Relaxed crystal structures

Ag2ZnBr3Cl (Pmn21), relaxed in r2SCAN+rVV10:
{"group": "Pmn2_1", "cell": {"a": 7.663, "b": 7.531, "c": 6.546}, "sites": [["Ag", "4b", 0.2021, 0.1954, 0], ["Zn", "2a", 0, 0.6975, 0.0096], ["Br", "2a", 0, 0.4264, 0.8105], ["Br", "4b", 0.2617, 0.8509, 0.9054], ["Cl", "2a", 0, 0.6627, 0.3497]]}

ZnAu2Cl4 (I-4), relaxed in r2SCAN+rVV10:
{"group": "I-4", "cell": {"a": 5.684, "c": 10.167}, "sites": [["Zn", "2a", 0, 0, 0], ["Au", "2b", 0, 0, 0.5], ["Au", "2c", 0, 0.5, 0.25], ["Cl", "8g", 0.2577, 0.1954, 0.1303]]}

ZnAu2BrCl3 (Ima2), relaxed in r2SCAN+rVV10:
{"group": "Ima2", "cell": {"a": 19.217, "b": 6.386, "c": 5.91}, "sites": [["Zn", "4b", 0.25, 0.4002, 0.127], ["Cl", "4b", 0.25, 0.0578, 0.0087], ["Cl", "8c", 0.1506, 0.5381, -0.017], ["Au", "8c", 0.0763, 0.5104, 0.2904], ["Br", "4a", 0, 0.5, 0.6184]]}

ZnAu2Br4 (Ima2), relaxed in r2SCAN+rVV10:
{"group": "Ima2", "cell": {"a": 19.571, "b": 6.555, "c": 6.254}, "sites": [["Zn", "4b", 0.25, 0.3959, 0.127], ["Br", "4b", 0.25, 0.0421, 0.008], ["Br", "8c", 0.1459, 0.5345, -0.0219], ["Au", "8c", 0.0738, 0.5083, 0.2932], ["Br", "4a", 0, 0.5, 0.6086]]}

ZnAu2Br4 (Ima2), relaxed in r2SCAN:
{"group": "Ima2", "cell": {"a": 19.656, "b": 7.047, "c": 6.402}, "sites": [["Zn", "4b", 0.25, 0.397, 0.127], ["Br", "4b", 0.25, 0.0704, 0.0047], ["Br", "8c", 0.1487, 0.5479, -0.0117], ["Au", "8c", 0.0741, 0.5188, 0.2888], ["Br", "4a", 0, 0.5, 0.594]]}

LiZnAuBr4 (Pc), relaxed in r2SCAN+rVV10:
{"group": "Pn", "cell": {"a": 8.457, "b": 7.091, "c": 6.653, "beta": 93.91}, "sites": [["Zn", "2a", 0, 0.6935, 0], ["Li", "2a", 0.7543, 0.1451, 0.0497], ["Au", "2a", 0.2498, 0.3229, 0.907], ["Br", "2a", 0.9639, 0.362, 0.8827], ["Br", "2a", 0.0331, 0.6515, 0.3734], ["Br", "2a", 0.2379, 0.8393, 0.9142], ["Br", "2a", 0.7549, 0.8335, 0.8922]]}

ZnAu2Br3Cl (Ima2), relaxed in r2SCAN+rVV10:
{"group": "Ima2", "cell": {"a": 19.536, "b": 6.461, "c": 6.165}, "sites": [["Zn", "4b", 0.25, 0.398, 0.127], ["Br", "4b", 0.25, 0.0365, 0.0127], ["Br", "8c", 0.1439, 0.5294, -0.0205], ["Au", "8c", 0.0732, 0.5066, 0.3007], ["Cl", "4a", 0, 0.5, 0.5995]]}

Ag2ZnCl4 (Pmn21), relaxed in r2SCAN+rVV10:
{"group": "Pmn2_1", "cell": {"a": 7.348, "b": 7.091, "c": 6.434}, "sites": [["Ag", "4b", 0.2051, 0.2114, 0], ["Zn", "2a", 0, 0.7006, -0.021], ["Cl", "2a", 0, 0.4285, 0.789], ["Cl", "4b", 0.256, 0.8584, 0.8864], ["Cl", "2a", 0, 0.6385, 0.3206]]}

ZnAu2Br3Cl (Ima2), relaxed in r2SCAN+rVV10:
{"group": "Ima2", "cell": {"a": 19.834, "b": 6.47, "c": 6.032}, "sites": [["Zn", "4b", 0.25, 0.395, 0.127], ["Cl", "4b", 0.25, 0.0584, 0.0005], ["Br", "8c", 0.1481, 0.5357, -0.03], ["Au", "8c", 0.074, 0.5064, 0.2888], ["Br", "4a", 0, 0.5, 0.6121]]}
